Relaxed point defects in SiO2 (P43212)

Each is one defect in a periodic cell, named by the atoms that it adds and removes. Nearby atoms may have rearranged, and its site needn't be the most stable one. Unless it was free, the lattice is the bulk crystal's, which may come from another functional.

One interstitial Au atom (AuO48Si24, charge +3), loosely relaxed in r2SCAN:
73
Lattice="-7.5278 -7.5278 0 7.5278 -7.5278 0 0 -7.5278 8.6421" pbc="T T T"
Si 0.605 -14.429 0.013
Au 4.572 -10.475 0.025
Si 0.95 -10.031 0.021
Si 5.097 -6.713 0.153
O 0.908 -8.461 0.283
O -6.65 -8.443 0.402
O -3.037 -7.855 0.758
O -2.828 -5.183 0.908
O 4.949 -8.179 0.971
O 0.741 -3.476 1.022
O -2.669 -12.995 1.142
O 0.945 -13.526 1.289
O 1.104 -6.073 1.299
O 1.219 -10.858 1.366
O -2.748 -10.345 1.71
O 4.504 -10.482 1.995
Si 1.268 -4.636 2.024
Si -2.847 -8.773 2.085
Si 1.261 -12.25 2.192
Si -3.14 -11.848 2.199
Si 4.294 -12.132 2.407
O -4.725 -11.922 2.413
Si 4.703 -8.84 2.436
O 2.781 -12.401 2.763
O -1.48 -8.256 2.793
O -4.13 -8.466 3.009
O 3.321 -8.332 3.009
O -1.554 -16.364 3.37
O 0.244 -12.214 3.413
O 0.375 -4.571 3.364
O 5.301 -12.537 3.53
O -2.404 -12.141 3.613
O 0.917 -15.674 3.902
O 0.892 -8.638 3.922
Si -0.615 -8.128 4.145
Si 2.464 -15.855 4.299
Si -1.022 -12.611 4.309
Si -0.801 -5.081 4.328
Si 2.433 -8.554 4.353
Si -0.582 -15.675 4.486
O -1.082 -14.164 4.7
O -0.602 -6.627 4.729
O 2.924 -9.946 5.012
O -4.969 -9.747 5.1
O -4.772 -14.834 5.301
O 2.971 -14.668 5.25
O -1.306 -9.104 5.255
O 6.589 -11.664 5.609
O -0.858 -11.757 5.681
O -0.714 -16.542 5.837
O -4.829 -12.26 5.862
O 3.151 -12.259 6.235
Si -4.588 -10.745 6.241
Si -1.313 -10.346 6.229
Si 3.223 -10.672 6.434
Si -1.236 -17.91 6.543
Si -4.735 -13.765 6.477
Si 2.888 -13.796 6.602
O -2.953 -10.507 6.692
O -2.807 -17.799 6.918
O 1.443 -13.969 7.306
O -3.325 -13.844 7.267
O -5.993 -13.97 7.436
O 2.083 -10.194 7.489
O 4.026 -14.344 7.619
O 2.324 -17.871 7.717
O -0.62 -10.077 7.668
O -0.338 -18.102 7.882
O 6.589 -14.235 8.219
O -0.931 -14.133 8.354
Si 0.841 -9.94 8.479
Si 0.638 -14.419 8.631
Si -2.499 -14.095 8.611

One interstitial Au atom (AuO48Si24, charge +1), relaxed in r2SCAN:
73
Lattice="-7.5278 -7.5278 0 7.5278 -7.5278 0 0 -7.5278 8.6421" pbc="T T T"
O 0.504 -0.847 0.093
Si -2.468 -6.697 0.169
O 0.875 -8.319 0.455
O 4.744 -8.013 0.666
O 4.352 -5.389 0.853
O 1.139 -13.452 0.979
O 0.619 -10.847 1.104
O -2.562 -8.047 1.076
O 1.026 -5.765 1.066
O -2.739 -5.374 1.053
O 1.109 -3.103 1.32
O 4.854 -10.376 1.826
Si 1.209 -12.064 1.949
O -2.859 -10.556 1.889
Au -5.196 -7.276 1.964
Si 4.81 -8.781 2.083
Si 1.231 -4.531 2.082
Si -3.29 -12.082 2.222
Si 4.364 -11.86 2.212
Si -2.679 -9.038 2.33
O 2.746 -11.854 2.352
O -4.818 -12.129 2.743
O -1.338 -15.834 2.799
O 3.511 -8.389 2.965
O -4.11 -8.599 3.109
O 0.313 -12.326 3.237
O 0.119 -4.619 3.23
O -2.311 -12.695 3.342
O -1.441 -8.881 3.322
O 5.039 -12.339 3.604
O 1.064 -8.339 3.984
O 0.926 -16.222 4.123
Si -0.622 -15.73 4.241
Si -0.939 -12.709 4.19
Si 2.649 -8.376 4.327
Si -1.024 -5.097 4.257
Si -0.478 -8.209 4.44
Si 2.481 -16.043 4.5
O -0.882 -6.662 4.608
O -0.685 -14.198 4.76
O 2.757 -14.564 5.061
O -4.466 -14.59 5.181
O 2.968 -9.72 5.159
O -1.399 -16.702 5.256
O -1.03 -11.638 5.378
O -4.553 -9.733 5.394
O 6.663 -11.77 5.61
O -0.752 -9.019 5.818
O 2.73 -12.11 6.137
Si -1.322 -17.921 6.316
O -4.459 -12.194 6.301
Si 2.76 -13.69 6.426
Si 3.191 -10.6 6.488
Si -1.171 -10.454 6.46
Si -4.645 -13.772 6.55
Si -4.22 -10.648 6.684
O -2.79 -18.108 6.951
O -2.672 -10.414 7.045
O -6.166 -14.025 7.079
O 1.433 -14.1 7.233
O 4.105 -14.123 7.198
O -0.248 -17.539 7.441
O -3.582 -14.306 7.649
O -0.184 -10.733 7.699
O 2.336 -9.973 7.71
O 2.362 -17.723 7.911
O -0.982 -14.164 8.2
O 6.478 -13.823 8.234
Si 0.45 -21.866 8.355
Si 0.911 -17.354 8.529
Si 0.944 -9.929 8.523
Si 0.582 -14.338 8.573
Si 4.917 -14.113 8.579

One interstitial Au atom (AuO48Si24, charge -1), loosely relaxed in r2SCAN:
73
Lattice="-7.5278 -7.5278 0 7.5278 -7.5278 0 0 -7.5278 8.6421" pbc="T T T"
Si 0.562 -14.466 0.034
Si 0.981 -10.029 0.028
Si 0.609 -6.915 0.046
Si -2.574 -6.746 0.042
Si 5.06 -6.673 0.1
Au -0.956 -3.888 0.211
O 0.981 -8.457 0.368
O -6.701 -8.44 0.501
O -3.172 -8.056 0.768
O 4.775 -8.071 0.861
O -2.872 -5.394 0.927
O -2.656 -12.94 1.089
O 1.574 -3.212 1.241
O 0.811 -13.523 1.327
O 1.115 -5.995 1.269
O 0.948 -10.87 1.401
O -2.834 -10.461 1.881
O 4.413 -10.445 1.95
Si -2.884 -8.874 2.13
Si 1.411 -4.58 2.055
Si 1.223 -12.248 2.2
Si 4.291 -12.026 2.25
Si 4.639 -8.871 2.246
Si -3.125 -11.997 2.314
O 2.77 -12.356 2.631
O -1.423 -8.303 2.593
O -4.643 -12.301 2.726
O 3.34 -8.289 3.008
O -1.555 -16.162 3.131
O -4.047 -8.512 3.178
O 0.345 -4.521 3.284
O 5.251 -12.442 3.468
O -2.261 -12.339 3.623
O 0.376 -12.245 3.557
O 0.942 -15.861 3.907
O 0.898 -8.651 3.899
Si -0.647 -8.197 4.019
Si -0.842 -5.093 4.204
Si 2.44 -8.46 4.335
Si 2.47 -15.963 4.419
Si -0.601 -15.721 4.357
Si -0.91 -12.627 4.44
O -0.663 -6.663 4.537
O -0.886 -14.198 4.815
O -1.488 -9.21 4.939
O 2.99 -9.773 5.095
O -4.903 -14.659 5.227
O 2.847 -14.645 5.264
O -4.938 -9.755 5.337
O -0.916 -16.666 5.622
O 6.67 -11.792 5.587
O -0.884 -11.698 5.744
O -4.568 -12.201 6.103
O 2.864 -12.185 6.096
Si -1.282 -10.192 6.237
Si -1.224 -18.011 6.462
Si -4.708 -13.748 6.534
Si -4.346 -10.66 6.534
Si 3.188 -10.639 6.454
Si 2.775 -13.715 6.571
O -2.807 -10.292 6.828
O -2.774 -18.057 6.887
O -0.095 -9.495 7.062
O -3.322 -14.152 7.269
O 1.372 -13.995 7.332
O 4.024 -14.078 7.522
O -5.967 -13.948 7.511
O 2.256 -10.117 7.618
O -0.306 -17.979 7.786
O 2.348 -17.914 7.889
O 6.567 -14.2 8.177
O -0.99 -14.399 8.442
Si 0.844 -9.974 8.501

One interstitial Au atom (AuO48Si24, atomic moments summing to 0.7 μB), loosely relaxed in r2SCAN:
73
Lattice="-7.5278 -7.5278 0 7.5278 -7.5278 0 0 -7.5278 8.6421" pbc="T T T"
Si 0.565 -14.402 0.027
Si 0.976 -10.039 0.045
Si 0.605 -6.933 0.014
Si -2.57 -6.728 0.028
Si 5.067 -6.688 0.079
Au -1.029 -3.852 0.316
O 0.97 -8.462 0.356
O -6.657 -8.387 0.48
O -3.155 -8.03 0.771
O 4.805 -8.081 0.859
O -2.849 -5.376 0.932
O -2.651 -12.948 1.059
O 1.331 -3.278 1.18
O 0.77 -13.481 1.332
O 1.069 -6.001 1.25
O 0.944 -10.838 1.441
O -2.83 -10.45 1.824
O 4.446 -10.458 1.929
Si -2.868 -8.87 2.121
Si 1.377 -4.633 2.069
Si 1.211 -12.223 2.223
Si 4.654 -8.878 2.244
Si -3.103 -11.983 2.266
Si 4.282 -12.031 2.267
O 2.763 -12.358 2.628
O -4.647 -12.232 2.643
O -1.409 -8.328 2.609
O 3.353 -8.301 3.002
O -1.54 -16.203 3.131
O -4.032 -8.534 3.176
O 0.342 -4.563 3.307
O 5.243 -12.446 3.483
O -2.263 -12.327 3.592
O 0.38 -12.231 3.589
O 0.959 -15.876 3.888
O 0.911 -8.64 3.904
Si -0.634 -8.204 4.027
Si -0.861 -5.112 4.235
Si -0.583 -15.746 4.349
Si 2.454 -8.453 4.332
Si 2.484 -15.945 4.416
Si -0.925 -12.654 4.425
O -0.689 -6.681 4.565
O -0.895 -14.221 4.784
O -1.439 -9.225 4.982
O 2.984 -9.768 5.103
O -4.897 -14.652 5.224
O 2.846 -14.601 5.225
O -4.904 -9.706 5.375
O -0.868 -16.68 5.628
O 6.667 -11.809 5.61
O -0.925 -11.756 5.762
O -4.58 -12.181 6.064
O 2.872 -12.165 6.134
Si -1.319 -10.253 6.225
Si -1.202 -18.014 6.474
Si -4.706 -13.722 6.518
Si -4.36 -10.659 6.549
Si 3.222 -10.624 6.454
Si 2.785 -13.711 6.56
O -2.755 -18.027 6.893
O -2.805 -10.335 6.876
O -0.155 -9.648 7.168
O -3.326 -14.117 7.266
O 1.382 -13.99 7.322
O 4.028 -14.109 7.503
O -5.962 -13.906 7.507
O 2.306 -10.072 7.639
O -0.308 -18.002 7.812
O 2.343 -17.942 7.912
O 6.572 -14.216 8.145
O -0.987 -14.355 8.404
Si 0.916 -9.878 8.471

One interstitial Au atom (AuO48Si24, charge +2, atomic moments summing to 0.9 μB), loosely relaxed in r2SCAN:
73
Lattice="-7.5278 -7.5278 0 7.5278 -7.5278 0 0 -7.5278 8.6421" pbc="T T T"
Si 0.609 -14.424 0.024
Au 4.55 -10.476 0.017
Si -2.5 -6.575 0.021
Si 5.11 -6.712 0.215
O 0.907 -8.479 0.288
O -6.625 -8.445 0.373
O -3.018 -7.94 0.685
O 0.7 -3.493 0.938
O -2.804 -5.285 1.039
O -2.681 -12.938 1.123
O 5.024 -8.118 1.089
O 0.948 -13.556 1.327
O 1.253 -10.889 1.302
O 1.111 -6.081 1.289
O -2.741 -10.336 1.787
O 4.524 -10.492 2.038
Si 1.231 -4.621 1.974
Si -2.834 -8.75 2.072
Si 1.26 -12.244 2.185
Si -3.171 -11.841 2.212
O -4.766 -11.888 2.384
Si 4.289 -12.123 2.457
Si 4.735 -8.87 2.488
O -1.458 -8.186 2.739
O 2.759 -12.372 2.8
O -4.105 -8.367 2.989
O 3.355 -8.34 3.066
O 0.3 -4.54 3.286
O 0.19 -12.17 3.367
O -1.542 -16.413 3.462
O -2.46 -12.199 3.622
O 5.234 -12.492 3.661
O 0.944 -15.641 3.92
O 0.897 -8.612 3.914
Si -0.614 -8.097 4.113
Si 2.494 -15.875 4.291
Si -1.046 -12.604 4.296
Si -0.811 -5.05 4.329
Si 2.432 -8.576 4.377
Si -0.551 -15.669 4.518
O -1.059 -14.155 4.703
O -0.577 -6.599 4.711
O 2.857 -10.011 4.992
O -4.946 -9.826 4.963
O -1.356 -9.092 5.164
O 3.016 -14.759 5.322
O -4.763 -14.907 5.391
O -0.889 -11.729 5.649
O 6.702 -11.634 5.622
O -4.794 -12.292 5.819
O -0.651 -16.514 5.891
Si -4.591 -10.757 6.181
Si -1.356 -10.309 6.181
O 3.17 -12.31 6.253
Si 3.219 -10.714 6.409
Si -1.216 -17.896 6.547
Si -4.721 -13.764 6.503
Si 2.908 -13.845 6.644
O -2.979 -10.473 6.643
O -2.803 -17.806 6.82
O 1.441 -13.994 7.307
O -3.327 -13.803 7.321
O -5.993 -13.917 7.459
O 2.128 -10.216 7.497
O 2.211 -17.866 7.58
O -0.574 -9.995 7.555
O 4.019 -14.381 7.694
O -0.431 -18.084 7.947
O 6.592 -14.214 8.24
O -0.933 -14.14 8.361
Si 0.837 -9.932 8.413
Si 0.938 -17.574 8.613
Si 0.63 -14.442 8.632

N in place of one O atom (NO47Si24, charge -1), relaxed in r2SCAN:
72
Lattice="-7.5278 -7.5278 0 7.5278 -7.5278 0 0 -7.5278 8.6421" pbc="T T T"
Si 0.895 -2.464 0.017
Si 5.134 -6.584 0.2
O 0.871 -8.358 0.329
O -6.546 -8.422 0.356
O -2.803 -8.05 0.782
O 1.332 -13.404 0.934
O 4.711 -7.955 0.938
O -2.701 -5.407 0.935
O -2.515 -12.85 1.19
O 1.217 -10.802 1.188
O 0.736 -5.929 1.262
O 0.86 -3.286 1.405
O 4.716 -10.466 1.675
O -3.072 -10.384 1.889
Si 1.316 -12.193 2.066
Si 4.396 -11.978 2.161
Si 4.74 -8.947 2.201
Si -2.887 -8.819 2.19
Si 1.215 -4.672 2.156
Si -3.178 -11.932 2.342
O -4.743 -12.322 2.441
O 2.877 -12.178 2.593
O -1.524 -8.571 3.019
O -4.151 -8.221 3.005
O -1.444 -16.221 3.059
O 3.418 -8.685 3.081
N 0.213 -12.331 3.221
O 5.312 -12.306 3.449
O 0.426 -4.708 3.559
O -2.481 -12.184 3.763
O 0.941 -8.304 3.847
O 0.948 -15.724 4.004
Si -0.632 -15.662 4.345
Si -0.956 -12.614 4.282
Si 2.466 -8.431 4.341
Si -0.606 -8.185 4.286
Si -0.927 -5.102 4.349
Si 2.505 -15.879 4.354
O -1.116 -14.193 4.739
O -0.92 -6.664 4.73
O -4.584 -14.578 5.032
O -4.72 -9.822 4.969
O 2.98 -14.746 5.401
O 2.578 -9.661 5.379
O -0.927 -9.144 5.532
O -0.918 -16.649 5.592
O -0.845 -11.811 5.718
O 6.53 -11.771 5.707
O 2.989 -12.183 6.014
O -4.721 -12.179 6.098
Si -4.391 -10.623 6.337
Si -4.722 -13.753 6.406
Si -1.267 -10.445 6.434
Si -1.309 -17.922 6.493
Si 3.111 -10.656 6.522
Si 2.902 -13.683 6.602
O -2.852 -10.419 6.769
O -2.876 -17.855 6.873
O -6.125 -14.193 7.081
O -3.49 -14.134 7.366
O 1.51 -13.853 7.402
O 2.188 -17.563 7.495
O 4.152 -13.916 7.586
O -0.429 -17.892 7.837
O -0.447 -10.31 7.822
O 2.218 -10.461 7.851
O -0.984 -14.236 8.082
O 6.645 -14.22 8.312
Si 0.962 -17.442 8.545
Si -6.825 -14.422 8.527
Si 0.541 -14.362 8.585
Si -2.502 -14.211 8.623

N in place of one O atom (NO47Si24, charge +1, atomic moments summing to 1.4 μB), loosely relaxed in r2SCAN:
72
Lattice="-7.5278 -7.5278 0 7.5278 -7.5278 0 0 -7.5278 8.6421" pbc="T T T"
Si 5.051 -6.611 0.042
Si -2.533 -6.695 0.072
O 1.033 -8.454 0.306
O -6.673 -8.364 0.376
O 4.818 -8.045 0.724
O -2.787 -5.285 0.827
O -3.069 -7.896 1.006
O -2.543 -12.947 1.117
N 0.933 -13.384 1.167
O 1.057 -5.978 1.168
O 1.165 -3.318 1.179
O 0.754 -10.797 1.431
O -2.905 -10.42 1.691
O 4.657 -10.404 1.807
Si 1.361 -4.662 2.05
Si 4.41 -11.947 2.14
Si 4.72 -8.832 2.124
Si -3.103 -11.927 2.231
Si 1.272 -12.043 2.284
Si -2.904 -8.905 2.251
O 2.834 -12.15 2.53
O -4.644 -12.241 2.567
O 3.377 -8.339 2.87
O -1.494 -16.051 3.006
O -1.508 -8.594 3.006
O -4.154 -8.736 3.251
O 0.369 -4.618 3.31
O 5.268 -12.436 3.405
O 0.397 -12.319 3.574
O -2.249 -12.121 3.583
O 0.962 -8.534 3.864
O 0.901 -15.775 3.973
Si 2.526 -8.429 4.231
Si -0.871 -5.1 4.22
Si -0.668 -15.67 4.335
Si -0.569 -8.209 4.259
Si -0.971 -12.595 4.429
Si 2.415 -15.967 4.5
O -0.717 -6.648 4.626
O -1.034 -14.157 4.767
O 3.001 -9.755 5.021
O -4.717 -14.635 5.11
O 2.925 -14.609 5.211
O 2.437 -17.203 5.541
O -1.063 -16.631 5.558
O 6.63 -11.749 5.565
O -0.977 -9.068 5.563
O -0.905 -11.728 5.771
O -4.503 -12.2 6.035
O 2.762 -12.13 6.048
Si -1.287 -17.97 6.425
Si -4.609 -13.75 6.435
Si 3.171 -10.609 6.379
Si 2.766 -13.669 6.507
Si -1.317 -10.342 6.492
Si -4.417 -10.689 6.596
O -2.83 -18.058 6.894
O -2.88 -10.308 6.862
O 1.365 -14.014 7.239
O -3.367 -14.227 7.335
O -5.99 -13.945 7.29
O 4.013 -13.923 7.496
O 2.191 -10.014 7.517
O -0.357 -17.913 7.741
O -0.454 -10.279 7.846
O 2.287 -18.12 7.99
O 6.569 -14.116 8.081
Si -6.97 -14.445 8.431
O -0.976 -14.391 8.371
Si 0.951 -9.922 8.538
Si 0.921 -17.549 8.641
Si 0.613 -14.462 8.595

N in place of one O atom (NO47Si24, atomic moments summing to 0.7 μB), loosely relaxed in r2SCAN:
72
Lattice="-7.5278 -7.5278 0 7.5278 -7.5278 0 0 -7.5278 8.6421" pbc="T T T"
Si 0.908 -10.03 0.034
Si 5.09 -6.628 0.019
Si -2.55 -6.69 0.08
O 1.002 -8.446 0.298
O -6.645 -8.355 0.376
O 4.828 -8.048 0.73
O -2.815 -5.291 0.842
O -3.047 -7.91 1.012
O -2.539 -12.948 1.079
N 0.815 -13.406 1.231
O 1.051 -5.977 1.163
O 1.172 -3.317 1.16
O 0.745 -10.772 1.46
O -2.892 -10.426 1.684
O 4.665 -10.413 1.801
Si 1.37 -4.655 2.033
Si 4.722 -8.842 2.12
Si 1.23 -12.11 2.237
Si -3.081 -11.943 2.209
Si 4.36 -11.948 2.152
Si -2.885 -8.917 2.254
O -4.631 -12.244 2.543
O 2.809 -12.124 2.56
O 3.372 -8.352 2.859
O -1.505 -16.068 3.025
O -1.489 -8.6 3.005
O -4.129 -8.75 3.261
O 0.377 -4.614 3.297
O 5.263 -12.43 3.4
O 0.443 -12.177 3.643
O -2.227 -12.138 3.557
O 0.973 -8.504 3.893
O 0.913 -15.81 3.963
Si 2.543 -8.421 4.234
Si -0.874 -5.089 4.203
Si -0.651 -15.658 4.325
Si -0.564 -8.203 4.268
Si -0.925 -12.561 4.411
Si 2.421 -15.99 4.499
O -0.728 -6.638 4.613
O -0.974 -14.134 4.734
O 3.012 -9.753 5.02
O -4.656 -14.626 5.093
O 2.923 -14.636 5.223
O 2.435 -17.235 5.529
O 6.639 -11.723 5.541
O -1.05 -16.602 5.569
O -0.991 -9.075 5.553
O -0.97 -11.74 5.791
O 2.791 -12.145 6.04
O -4.513 -12.213 6.078
Si -1.276 -17.954 6.42
Si 3.177 -10.616 6.37
Si -4.646 -13.774 6.455
Si 2.769 -13.681 6.51
Si -1.332 -10.339 6.5
Si -4.427 -10.696 6.617
O -2.821 -18.052 6.882
O -2.895 -10.285 6.878
O -6.029 -14.027 7.242
O 1.355 -14.001 7.233
O -3.391 -14.243 7.354
O 4 -13.95 7.507
O 2.191 -10.037 7.504
O -0.356 -17.912 7.74
O -0.451 -10.267 7.842
O 2.281 -18.089 8.003
O 6.572 -14.166 8.018
O -0.99 -14.361 8.365
Si -6.955 -14.381 8.514
Si 0.955 -9.889 8.532
Si 0.599 -14.455 8.587

As in place of one O atom (AsO47Si24, charge -1), loosely relaxed in r2SCAN:
72
Lattice="-7.5278 -7.5278 0 7.5278 -7.5278 0 0 -7.5278 8.6421" pbc="T T T"
Si 5.054 -6.67 0.1
O -6.64 -8.478 0.261
O 0.909 -8.433 0.45
O -2.795 -12.751 0.75
O -2.719 -7.882 0.799
O 1.462 -11.018 0.936
O -2.109 -5.244 0.883
O 4.775 -7.838 1.172
O 0.876 -5.957 1.187
O 0.821 -13.579 1.302
O 0.698 -3.317 1.391
O 4.553 -10.404 1.714
O -2.961 -10.333 1.747
O 3.125 -12.632 1.991
Si 1.522 -12.272 1.999
Si 4.582 -11.989 2.023
Si -3.199 -11.898 2.071
Si -2.846 -8.772 2.128
Si 1.188 -4.678 2.121
Si 4.679 -8.925 2.349
O -4.761 -12.146 2.411
O -4.202 -8.27 2.85
O -1.531 -8.525 3.035
O 6.027 -8.894 3.236
O 3.374 -8.601 3.237
O -2.34 -12.396 3.318
O 5.28 -12.232 3.459
O 0.394 -4.81 3.52
O 0.938 -15.822 3.976
As 0.897 -11.683 4.054
O 0.904 -8.243 4.076
Si 2.524 -15.867 4.241
Si -1.079 -12.621 4.346
Si -0.618 -15.728 4.404
Si -0.681 -8.171 4.361
Si -0.964 -5.086 4.362
Si 2.44 -8.398 4.532
O -1.136 -14.236 4.651
O -1.027 -6.641 4.791
O -4.542 -9.748 4.907
O 2.971 -14.628 5.163
O -4.639 -14.551 5.262
O 2.645 -9.631 5.551
O -1.113 -9.162 5.55
O -1.542 -11.871 5.745
O 6.537 -11.699 5.69
O -0.817 -16.59 5.755
O -4.699 -12.066 6.1
O 3.244 -12.23 6.238
Si -4.42 -10.498 6.334
Si 2.959 -13.789 6.529
Si -1.473 -10.438 6.477
Si -1.285 -17.898 6.57
Si -4.684 -13.606 6.56
Si 3.178 -10.673 6.656
O -2.833 -17.767 6.98
O -2.985 -10.222 7.031
O 1.99 -17.382 7.277
O 1.577 -13.997 7.328
O -6.029 -13.927 7.396
O 4.122 -14.407 7.459
O -3.388 -13.878 7.466
O -0.421 -10.452 7.7
O -0.472 -17.957 7.956
O -0.848 -14.356 7.972
O 2.234 -10.534 7.959
O 6.564 -14.288 8.199
Si 0.967 -17.475 8.518
Si 0.582 -21.972 8.618
Si 0.65 -14.453 8.56
Si -2.296 -14.098 8.61
Si 0.837 -10.063 8.628

As in place of one O atom (AsO47Si24, charge +1), loosely relaxed in r2SCAN:
72
Lattice="-7.5278 -7.5278 0 7.5278 -7.5278 0 0 -7.5278 8.6421" pbc="T T T"
Si -6.896 -6.939 0.002
Si -2.294 -6.585 0.037
Si 0.917 -2.527 0.014
O -6.472 -8.47 0.25
O 0.923 -8.519 0.481
O -2.229 -5.113 0.718
O 4.501 -7.821 0.78
O -2.482 -12.766 0.891
O -2.706 -7.71 1.114
O 1.165 -5.975 1.088
O 0.831 -11.041 1.293
O 0.854 -13.676 1.412
O 1.039 -3.335 1.399
O -2.887 -10.318 1.642
O 4.606 -10.273 1.732
O 3.11 -12.409 2
Si 1.512 -12.336 2.004
Si 4.636 -11.862 1.962
Si -3.001 -11.857 2.108
Si 4.594 -8.709 2.129
Si 1.44 -4.74 2.097
Si -2.896 -8.822 2.252
O -4.52 -12.244 2.504
O -1.567 -15.894 2.933
O -4.336 -8.593 2.953
O 3.315 -8.361 3.051
O 5.405 -12.22 3.341
O -1.659 -8.737 3.291
O -2.032 -12.105 3.402
O 0.536 -4.933 3.413
O 0.877 -8.356 3.986
O 0.793 -15.825 4.063
As 0.999 -11.549 4.17
Si -0.833 -5.116 4.245
Si 2.372 -16 4.328
Si -0.789 -15.669 4.331
Si 2.44 -8.319 4.397
Si -0.671 -8.2 4.442
Si -1.096 -12.587 4.627
O -0.984 -6.648 4.734
O -1.104 -14.166 4.863
O 2.964 -14.681 5.072
O -4.92 -9.774 5.242
O -4.765 -14.54 5.268
O 2.84 -9.607 5.299
O -1.314 -16.683 5.471
O 6.76 -11.721 5.564
O 2.564 -12.222 5.738
O -0.899 -9.118 5.752
O -1.43 -11.781 5.977
O -4.384 -12.155 6.142
Si -1.374 -18.009 6.397
Si 2.851 -13.773 6.379
Si 3.063 -10.732 6.405
Si -4.438 -10.599 6.537
Si -4.62 -13.672 6.614
Si -1.456 -10.314 6.689
O 4.613 -10.811 6.787
O -3.003 -10.046 7.045
O 1.587 -14.237 7.246
O 4.189 -13.79 7.27
O -3.348 -14.177 7.47
O -5.962 -13.789 7.515
O 2.136 -10.542 7.693
O 2.074 -17.949 7.758
O -0.556 -17.798 7.773
O -0.519 -10.38 7.992
O -0.814 -14.385 8.122
O 6.615 -14.362 8.18
Si 0.791 -17.58 8.636
Si 0.718 -14.534 8.584
Si 5.084 -14.078 8.605

As in place of one O atom (AsO47Si24, atomic moments summing to 0.5 μB), loosely relaxed in r2SCAN:
72
Lattice="-7.5278 -7.5278 0 7.5278 -7.5278 0 0 -7.5278 8.6421" pbc="T T T"
Si 0.879 -9.924 0.046
Si -2.547 -6.593 0.191
O 0.795 -8.367 0.441
O 4.417 -5.226 0.599
O 4.683 -7.865 0.79
O -3.003 -5.23 0.941
O -2.812 -7.879 1.122
O 1.218 -5.9 1.134
O 0.865 -3.287 1.269
O 0.657 -10.827 1.356
As 1.567 -14.156 1.703
O -2.7 -10.432 1.733
O 4.921 -10.302 1.754
Si -3.137 -11.957 1.999
Si 4.772 -8.739 2.131
Si 1.344 -4.605 2.086
Si 4.398 -11.757 2.203
Si 1.324 -11.932 2.326
Si -2.752 -8.937 2.327
O -4.65 -11.993 2.582
O 2.863 -11.569 2.691
O -1.427 -15.855 2.94
O -2.093 -12.685 3.002
O 3.447 -8.48 3.018
O -1.399 -8.678 3.158
O -4.051 -8.813 3.269
O 5.276 -12.357 3.417
O 0.406 -4.798 3.371
O 0.409 -11.936 3.664
O 0.908 -16.201 4.026
O 1.029 -8.331 4.039
Si -0.97 -12.625 4.171
Si -0.595 -15.681 4.301
Si -0.899 -5.115 4.258
Si 2.603 -8.368 4.384
Si -0.53 -8.197 4.422
Si 2.455 -16.062 4.474
O -0.649 -14.115 4.703
O -0.882 -6.652 4.749
O 2.683 -14.551 5.011
O -4.492 -14.522 5.134
O 2.898 -9.657 5.307
O -1.538 -11.71 5.36
O -1.243 -16.559 5.49
O 6.665 -11.674 5.534
O 2.704 -17.166 5.621
O -0.887 -9.13 5.696
O 2.807 -12.161 6.105
O -4.563 -12.153 6.336
Si -1.285 -17.906 6.388
Si 2.734 -13.743 6.405
Si -1.342 -10.512 6.413
Si -4.651 -13.749 6.542
Si 3.19 -10.652 6.537
Si -4.329 -10.618 6.793
O -2.782 -18.089 6.945
O -6.114 -14.139 7.131
O -2.776 -10.328 7.128
O 4.069 -14.25 7.167
O 1.393 -14.089 7.249
O -3.463 -14.252 7.515
O -0.219 -10.96 7.485
O -0.263 -17.781 7.613
O 2.308 -10.218 7.819
O 2.345 -17.822 8.121
O 6.505 -13.938 8.154
Si -7.074 -14.561 8.37
O -0.983 -14.05 8.432
Si 0.819 -10.158 8.437
Si 4.936 -14.097 8.512
O 0.292 -8.641 8.474
Si 0.592 -14.361 8.626

As in place of one O atom (AsO47Si24, charge +2, atomic moments summing to 0.6 μB), loosely relaxed in r2SCAN:
72
Lattice="-7.5278 -7.5278 0 7.5278 -7.5278 0 0 -7.5278 8.6421" pbc="T T T"
Si -6.859 -6.941 0.029
Si -2.26 -6.571 0.043
Si 0.892 -2.517 0.027
O -6.433 -8.469 0.287
O 0.969 -8.552 0.455
O -2.171 -5.078 0.683
O 4.495 -7.768 0.783
O -2.413 -12.727 0.925
O -2.717 -7.66 1.138
O 1.222 -6.008 1.117
O 0.854 -11.027 1.307
O 0.932 -13.656 1.438
O 1.063 -3.371 1.377
O -2.861 -10.284 1.658
O 4.702 -10.22 1.718
Si 1.622 -12.298 1.913
Si 4.739 -11.808 1.933
O 3.196 -12.33 1.982
Si -2.965 -11.818 2.126
Si 4.604 -8.663 2.126
Si 1.482 -4.755 2.111
Si -2.93 -8.783 2.261
O -4.474 -12.233 2.52
O -4.395 -8.594 2.924
O -1.589 -15.793 2.96
O 3.297 -8.384 3.038
O 5.471 -12.193 3.318
O -1.984 -12.053 3.447
O -1.75 -8.682 3.356
O 0.59 -4.934 3.44
O 0.815 -8.343 3.921
O 0.781 -15.744 4.09
Si 2.351 -16.028 4.319
As 1.091 -11.898 4.263
Si 2.368 -8.371 4.342
Si -0.793 -5.091 4.256
Si -0.801 -15.629 4.355
Si -0.709 -8.164 4.458
Si -1.22 -12.564 4.751
O -0.972 -6.609 4.779
O -1.115 -14.128 4.934
O 3.016 -14.76 5.109
O 2.596 -9.821 5.102
O -4.999 -9.842 5.189
O -4.762 -14.717 5.35
O -1.323 -16.642 5.488
O 6.758 -11.679 5.567
O 2.515 -12.282 5.681
O -0.883 -9.099 5.772
O -4.362 -12.218 6.08
O -1.422 -11.732 6.075
Si -1.4 -17.979 6.393
Si 2.886 -13.844 6.402
Si 2.994 -10.745 6.357
Si -4.486 -10.657 6.482
Si -4.596 -13.725 6.616
O 4.546 -10.747 6.694
Si -1.501 -10.235 6.741
O -3.077 -10.018 6.991
O 1.612 -14.251 7.261
O 4.215 -13.718 7.289
O -3.3 -14.173 7.46
O -5.923 -13.788 7.545
O 2.05 -10.547 7.621
O 2.008 -18.054 7.7
O -0.617 -17.797 7.799
O -0.588 -10.284 8.061
O -0.778 -14.399 8.152
O 6.65 -14.346 8.22
Si 0.771 -17.6 8.609
Si 0.753 -14.554 8.61
Si 5.118 -14.033 8.627
